Relaxed structures from a DFT study of the etch step (*N)SiF3 + HCl(g) → *NH + SiClF3(g) (HCl breaking the last Si-N back bond; once the site has reacted with 2 HF) on amorphous Si3N4 with 4.3 NH2 and 4.3 NH per nm²

They can include metastable forms, forms that only their symmetry keeps from distorting, and reference structures, such as a clean host or a free molecule. Many lattices were held, and may come from another functional. Learned potentials proposed many of the starting structures, and made any amorphous part.

A slab (1 Cl, 3 F, 29 H, 45 N and 31 Si atoms), relaxed in r2SCAN+rVV10 with the first 39 atoms held:
109
Lattice="10.7284 0 0 0.5929 10.8538 0 0 0 25" pbc="T T F"
H 2.188 4.547 6
H 5.754 2.33 6.18
H 10.494 4.261 6.169
H 3.997 7.335 6.398
H 6.981 8.052 6.418
H 3.483 2.948 6.589
H 6.258 10.457 6.727
H 5.228 4.859 6.786
Si 1.007 4.577 6.898
H 1.956 8.568 7.009
H 10.335 1.802 7.179
N 3.734 6.919 7.282
Si 5.192 1.868 7.478
N 3.711 2.662 7.536
N 8.811 6.255 7.483
H 2.967 10.382 7.474
N 5.474 0.144 7.553
H 8.732 0.884 7.606
H 11.187 8.916 7.608
N 0.959 6.191 7.706
Si 7.428 7.49 7.714
N 8.138 0.096 7.828
Si 4.791 5.75 7.882
Si 2.231 7.385 7.867
N 10.335 8.554 8.019
N 1.193 3.546 8.275
Si 10.277 6.88 8.401
N 3.258 10.443 8.433
Si 10.619 2.415 8.501
N 6.178 6.616 8.522
Si 6.697 0.455 8.707
N 6.376 2.136 8.839
Si 2.889 3.427 8.774
Si 9.291 9.658 8.783
Si 8.696 4.95 8.914
N 7.897 8.588 8.904
N 9.094 3.269 8.985
N 3.942 4.813 9.137
N 2.371 7.853 9.543
Si 2.26 0.788 9.635
N 0.538 1.148 9.588
Si 3.487 9.259 9.638
Si 7.47 3.046 9.829
N 9.794 5.981 9.782
N 7.27 4.746 9.863
N 3.092 2.242 9.984
N 4.989 8.639 10.002
Si 6.658 8.907 10.048
Si 6.442 6.2 10.208
N 9.659 10.441 10.317
N 7.107 10.532 10.344
Si 3.911 5.097 10.827
Si 10.496 0.285 10.897
N 3.403 10.553 10.863
Si 1.961 7.074 11.1
N 7.096 7.565 11.069
N 5.029 6.272 11.23
N 2.28 5.365 11.265
Si 10.023 5.794 11.437
N 7.696 2.561 11.472
Si 8.422 10.335 11.52
Si 3.629 2.442 11.621
N 4.592 3.797 11.631
Si 4.721 7.916 11.598
N 10.493 4.157 11.787
N 11.101 7.112 11.752
N 0.975 9.789 11.753
N 3.055 7.98 12.133
N 4.746 1.267 12.222
N 10.229 1.42 12.162
Si 4.495 10.649 12.228
Si 9.335 2.891 12.257
Si 1.413 4.275 12.376
N 8.947 8.885 12.442
Si 6.436 1.814 12.55
H 1.451 2.037 12.466
N 2.193 2.743 12.532
H 5.064 4.011 12.507
N 8.711 6.023 12.506
Si 10.639 8.613 12.486
N 5.421 9.225 12.507
Si 7.905 7.509 12.568
N 7.39 0.431 12.882
Si 2.197 9.321 12.882
H 10.169 0.938 13.055
H 8.7 5.397 13.305
H 5.58 9.035 13.492
N 3.269 10.522 13.518
H 7.866 10.732 13.72
N 6.171 2.887 13.857
N 9.072 3.256 13.935
N 0.912 8.777 13.929
N 1.333 4.899 13.989
N 7.015 7.487 14.043
H 1.183 5.896 14.089
H 6.949 3.408 14.238
H 9.922 3.643 14.345
H 8.74 2.5 14.524
H 5.467 2.644 14.54
H 6.822 6.59 14.466
H 2.083 4.603 14.6
H 1.004 8.087 14.662
H 7.188 8.183 14.755
Si 2.414 0.508 14.927
F 0.979 1.143 15.085
F 3.478 1.65 15.178
F 3.173 10.419 16.207
Cl 6.44 10.275 16.292
H 5.167 10.152 16.451

A slab (1 Cl, 3 F, 29 H, 45 N and 31 Si atoms), relaxed in r2SCAN+rVV10 with the first 39 atoms held:
109
Lattice="10.7284 0 0 0.5929 10.8538 0 0 0 25" pbc="T T F"
H 2.188 4.547 6
H 5.754 2.33 6.18
H 10.494 4.261 6.169
H 3.997 7.335 6.398
H 6.981 8.052 6.418
H 3.483 2.948 6.589
H 6.258 10.457 6.727
H 5.228 4.859 6.786
Si 1.007 4.577 6.898
H 1.956 8.568 7.009
H 10.335 1.802 7.179
N 3.734 6.919 7.282
Si 5.192 1.868 7.478
N 3.711 2.662 7.536
N 8.811 6.255 7.483
H 2.967 10.382 7.474
N 5.474 0.144 7.553
H 8.732 0.884 7.606
H 11.187 8.916 7.608
N 0.959 6.191 7.706
Si 7.428 7.49 7.714
N 8.138 0.096 7.828
Si 4.791 5.75 7.882
Si 2.231 7.385 7.867
N 10.335 8.554 8.019
N 1.193 3.546 8.275
Si 10.277 6.88 8.401
N 3.258 10.443 8.433
Si 10.619 2.415 8.501
N 6.178 6.616 8.522
Si 6.697 0.455 8.707
N 6.376 2.136 8.839
Si 2.889 3.427 8.774
Si 9.291 9.658 8.783
Si 8.696 4.95 8.914
N 7.897 8.588 8.904
N 9.094 3.269 8.985
N 3.942 4.813 9.137
N 2.371 7.853 9.543
Si 2.26 0.788 9.634
N 0.539 1.148 9.588
Si 3.487 9.259 9.638
Si 7.47 3.046 9.829
N 9.794 5.981 9.783
N 7.27 4.746 9.863
N 3.093 2.242 9.983
N 4.989 8.639 10.004
Si 6.658 8.907 10.047
Si 6.442 6.2 10.208
N 9.659 10.443 10.316
N 7.108 10.531 10.344
Si 3.911 5.097 10.827
Si 10.496 0.286 10.898
N 3.403 10.553 10.863
Si 1.962 7.075 11.101
N 7.095 7.565 11.069
N 5.029 6.272 11.228
N 2.28 5.365 11.266
Si 10.023 5.795 11.438
N 7.696 2.561 11.472
Si 8.422 10.336 11.52
Si 3.63 2.442 11.621
N 4.591 3.797 11.632
Si 4.722 7.915 11.598
N 10.493 4.158 11.789
N 11.101 7.112 11.753
N 0.975 9.79 11.754
N 3.056 7.982 12.133
N 4.747 1.267 12.221
N 10.228 1.42 12.163
Si 4.496 10.649 12.226
Si 9.334 2.892 12.258
Si 1.414 4.275 12.377
N 8.947 8.886 12.439
Si 6.436 1.814 12.55
H 1.453 2.035 12.468
N 2.194 2.743 12.532
H 5.065 4.012 12.507
N 8.711 6.025 12.507
Si 10.639 8.614 12.487
N 5.424 9.224 12.509
Si 7.904 7.511 12.568
N 7.391 0.432 12.882
Si 2.197 9.323 12.883
H 10.169 0.939 13.056
H 8.698 5.395 13.303
H 5.566 9.035 13.496
N 3.273 10.522 13.518
H 7.861 10.73 13.718
N 6.172 2.887 13.856
N 9.07 3.257 13.936
N 0.912 8.78 13.93
N 1.336 4.898 13.99
N 7.016 7.487 14.044
H 1.185 5.894 14.094
H 6.949 3.413 14.233
H 9.921 3.642 14.347
H 8.735 2.502 14.524
H 5.469 2.646 14.541
H 6.867 6.592 14.489
H 2.086 4.598 14.6
H 1.005 8.087 14.661
H 7.172 8.202 14.741
Si 2.441 0.509 14.929
F 1.011 1.148 15.107
F 3.511 1.648 15.165
Cl 6.479 10.284 16.249
F 3.22 10.421 16.207
H 5.209 10.141 16.417

A slab (29 H, 45 N and 30 Si atoms), relaxed in r2SCAN+rVV10 with the first 39 atoms held:
104
Lattice="10.7284 0 0 0.5929 10.8538 0 0 0 25" pbc="T T F"
H 2.188 4.547 6
H 5.754 2.33 6.18
H 10.494 4.261 6.169
H 3.997 7.335 6.398
H 6.981 8.052 6.418
H 3.483 2.948 6.589
H 6.258 10.457 6.727
H 5.228 4.859 6.786
Si 1.007 4.577 6.898
H 1.956 8.568 7.009
H 10.335 1.802 7.179
N 3.734 6.919 7.282
Si 5.192 1.868 7.478
N 3.711 2.662 7.536
N 8.811 6.255 7.483
H 2.967 10.382 7.474
N 5.474 0.144 7.553
H 8.732 0.884 7.606
H 11.187 8.916 7.608
N 0.959 6.191 7.706
Si 7.428 7.49 7.714
N 8.138 0.096 7.828
Si 4.791 5.75 7.882
Si 2.231 7.385 7.867
N 10.335 8.554 8.019
N 1.193 3.546 8.275
Si 10.277 6.88 8.401
N 3.258 10.443 8.433
Si 10.619 2.415 8.501
N 6.178 6.616 8.522
Si 6.697 0.455 8.707
N 6.376 2.136 8.839
Si 2.889 3.427 8.774
Si 9.291 9.658 8.783
Si 8.696 4.95 8.914
N 7.897 8.588 8.904
N 9.094 3.269 8.985
N 3.942 4.813 9.137
N 2.371 7.853 9.543
Si 2.262 0.789 9.645
N 0.541 1.15 9.587
Si 3.489 9.259 9.634
Si 7.47 3.045 9.829
N 9.796 5.975 9.779
N 7.276 4.747 9.873
N 3.085 2.251 9.998
N 4.99 8.625 9.979
Si 6.656 8.91 10.054
Si 6.444 6.2 10.205
N 9.669 10.445 10.312
N 7.116 10.533 10.343
Si 3.932 5.088 10.826
Si 10.507 0.289 10.901
N 3.412 10.548 10.864
Si 1.978 7.062 11.1
N 7.109 7.557 11.065
N 5.036 6.277 11.241
N 2.308 5.347 11.299
Si 10.041 5.787 11.431
N 7.705 2.55 11.468
Si 8.437 10.334 11.514
Si 3.674 2.448 11.62
N 4.677 3.78 11.564
Si 4.704 7.926 11.581
N 11.115 7.103 11.726
N 0.98 9.788 11.747
N 10.5 4.144 11.773
N 3.053 7.977 12.13
N 4.766 1.26 12.227
N 10.23 1.412 12.169
Si 9.344 2.877 12.247
Si 4.49 10.647 12.246
Si 1.41 4.263 12.389
N 8.97 8.879 12.431
Si 6.449 1.8 12.541
H 5.113 4.011 12.454
N 8.77 6.051 12.542
Si 7.927 7.516 12.547
Si 10.66 8.601 12.465
N 5.441 9.226 12.466
N 2.313 2.819 12.609
N 7.403 0.421 12.884
Si 2.199 9.341 12.887
H 1.766 2.041 12.97
H 10.178 0.921 13.056
H 8.618 5.344 13.253
H 5.779 9.032 13.409
N 3.245 10.562 13.473
H 7.878 10.705 13.711
N 6.191 2.868 13.858
N 9.062 3.266 13.921
N 0.917 8.744 13.92
N 1.202 4.873 14.004
N 7.016 7.585 14.037
H 0.734 5.768 14.086
H 6.938 3.433 14.235
H 6.392 6.801 14.198
H 9.912 3.647 14.338
H 8.707 2.518 14.507
H 5.416 2.718 14.485
H 3.47 10.577 14.46
H 2.039 4.88 14.574
H 1.049 7.987 14.577
H 7.61 7.684 14.853

A slab (29 H, 45 N and 30 Si atoms), relaxed in r2SCAN+rVV10 with the first 39 atoms held:
104
Lattice="10.7284 0 0 0.5929 10.8538 0 0 0 25" pbc="T T F"
H 2.188 4.547 6
H 5.754 2.33 6.18
H 10.494 4.261 6.169
H 3.997 7.335 6.398
H 6.981 8.052 6.418
H 3.483 2.948 6.589
H 6.258 10.457 6.727
H 5.228 4.859 6.786
Si 1.007 4.577 6.898
H 1.956 8.568 7.009
H 10.335 1.802 7.179
N 3.734 6.919 7.282
Si 5.192 1.868 7.478
N 3.711 2.662 7.536
N 8.811 6.255 7.483
H 2.967 10.382 7.474
N 5.474 0.144 7.553
H 8.732 0.884 7.606
H 11.187 8.916 7.608
N 0.959 6.191 7.706
Si 7.428 7.49 7.714
N 8.138 0.096 7.828
Si 4.791 5.75 7.882
Si 2.231 7.385 7.867
N 10.335 8.554 8.019
N 1.193 3.546 8.275
Si 10.277 6.88 8.401
N 3.258 10.443 8.433
Si 10.619 2.415 8.501
N 6.178 6.616 8.522
Si 6.697 0.455 8.707
N 6.376 2.136 8.839
Si 2.889 3.427 8.774
Si 9.291 9.658 8.783
Si 8.696 4.95 8.914
N 7.897 8.588 8.904
N 9.094 3.269 8.985
N 3.942 4.813 9.137
N 2.371 7.853 9.543
Si 2.267 0.788 9.638
N 0.542 1.15 9.594
Si 3.489 9.264 9.638
Si 7.47 3.045 9.827
N 9.796 5.976 9.78
N 7.272 4.745 9.868
N 3.091 2.248 9.989
N 4.987 8.624 9.983
Si 6.654 8.907 10.054
Si 6.442 6.2 10.206
N 9.672 10.434 10.32
N 7.115 10.532 10.342
Si 3.916 5.096 10.827
Si 10.512 0.278 10.907
N 3.42 10.559 10.856
Si 1.964 7.078 11.1
N 7.11 7.555 11.064
N 5.031 6.274 11.236
N 2.286 5.363 11.272
Si 10.029 5.793 11.433
N 7.696 2.555 11.471
Si 8.429 10.332 11.516
Si 3.639 2.438 11.624
N 4.605 3.793 11.622
Si 4.699 7.922 11.585
N 11.102 7.112 11.737
N 10.494 4.153 11.782
N 0.983 9.794 11.788
N 3.047 7.978 12.142
N 4.744 1.263 12.239
N 10.233 1.419 12.171
Si 9.336 2.888 12.249
Si 4.479 10.638 12.262
Si 1.413 4.275 12.373
N 8.954 8.885 12.444
Si 6.433 1.804 12.543
H 1.489 2.036 12.546
H 5.079 4.014 12.494
N 8.735 6.036 12.521
Si 10.646 8.607 12.485
N 5.434 9.218 12.468
N 2.217 2.758 12.556
Si 7.915 7.513 12.556
N 7.399 0.429 12.884
Si 2.2 9.312 12.943
H 10.096 0.91 13.04
H 8.672 5.383 13.294
H 5.675 9.019 13.437
N 3.324 10.442 13.565
H 7.853 10.705 13.702
N 6.186 2.882 13.855
N 9.068 3.263 13.928
N 0.888 8.743 13.946
N 1.294 4.906 13.987
N 7.026 7.57 14.049
H 2.347 0.383 14.059
H 1.056 5.89 14.053
H 6.956 3.423 14.225
H 9.913 3.661 14.337
H 6.563 6.717 14.337
H 8.729 2.514 14.519
H 5.464 2.678 14.53
H 2.107 4.727 14.564
H 0.98 8.038 14.665
H 7.541 7.952 14.833

A slab (29 H, 45 N and 30 Si atoms), relaxed in r2SCAN+rVV10 with the first 39 atoms held:
104
Lattice="10.7284 0 0 0.5929 10.8538 0 0 0 25" pbc="T T F"
H 2.188 4.547 6
H 5.754 2.33 6.18
H 10.494 4.261 6.169
H 3.997 7.335 6.398
H 6.981 8.052 6.418
H 3.483 2.948 6.589
H 6.258 10.457 6.727
H 5.228 4.859 6.786
Si 1.007 4.577 6.898
H 1.956 8.568 7.009
H 10.335 1.802 7.179
N 3.734 6.919 7.282
Si 5.192 1.868 7.478
N 3.711 2.662 7.536
N 8.811 6.255 7.483
H 2.967 10.382 7.474
N 5.474 0.144 7.553
H 8.732 0.884 7.606
H 11.187 8.916 7.608
N 0.959 6.191 7.706
Si 7.428 7.49 7.714
N 8.138 0.096 7.828
Si 4.791 5.75 7.882
Si 2.231 7.385 7.867
N 10.335 8.554 8.019
N 1.193 3.546 8.275
Si 10.277 6.88 8.401
N 3.258 10.443 8.433
Si 10.619 2.415 8.501
N 6.178 6.616 8.522
Si 6.697 0.455 8.707
N 6.376 2.136 8.839
Si 2.889 3.427 8.774
Si 9.291 9.658 8.783
Si 8.696 4.95 8.914
N 7.897 8.588 8.904
N 9.094 3.269 8.985
N 3.942 4.813 9.137
N 2.371 7.853 9.543
Si 2.262 0.789 9.645
N 0.541 1.15 9.587
Si 3.489 9.259 9.634
Si 7.47 3.045 9.829
N 9.796 5.975 9.779
N 7.275 4.747 9.871
N 3.084 2.251 9.998
N 4.99 8.626 9.98
Si 6.656 8.911 10.054
Si 6.444 6.2 10.204
N 9.669 10.444 10.312
N 7.117 10.533 10.343
Si 3.933 5.088 10.826
Si 10.507 0.289 10.901
N 3.412 10.548 10.864
Si 1.978 7.062 11.101
N 7.11 7.557 11.065
N 5.036 6.277 11.24
N 2.309 5.347 11.3
Si 10.04 5.786 11.43
N 7.705 2.551 11.468
Si 8.437 10.334 11.514
Si 3.674 2.448 11.621
N 4.678 3.78 11.564
Si 4.705 7.926 11.582
N 11.114 7.102 11.727
N 0.98 9.788 11.75
N 10.5 4.144 11.774
N 3.054 7.977 12.131
N 4.766 1.261 12.228
N 10.229 1.412 12.169
Si 9.344 2.877 12.247
Si 4.49 10.647 12.246
Si 1.411 4.263 12.39
N 8.97 8.88 12.433
Si 6.448 1.801 12.54
H 5.113 4.011 12.455
N 8.765 6.047 12.536
Si 7.928 7.515 12.547
Si 10.661 8.6 12.466
N 5.442 9.226 12.466
N 2.315 2.82 12.611
N 7.403 0.421 12.883
Si 2.199 9.339 12.887
H 1.772 2.042 12.978
H 10.178 0.921 13.056
H 8.624 5.346 13.256
H 5.773 9.029 13.41
N 3.246 10.561 13.475
H 7.88 10.707 13.712
N 6.193 2.871 13.857
N 9.064 3.264 13.922
N 0.917 8.743 13.921
N 1.199 4.874 14.004
N 7.023 7.583 14.039
H 0.729 5.768 14.082
H 6.946 3.428 14.234
H 6.441 6.773 14.229
H 9.916 3.645 14.336
H 8.715 2.514 14.507
H 5.426 2.713 14.492
H 3.478 10.566 14.46
H 2.034 4.885 14.577
H 1.05 7.984 14.576
H 7.611 7.745 14.848
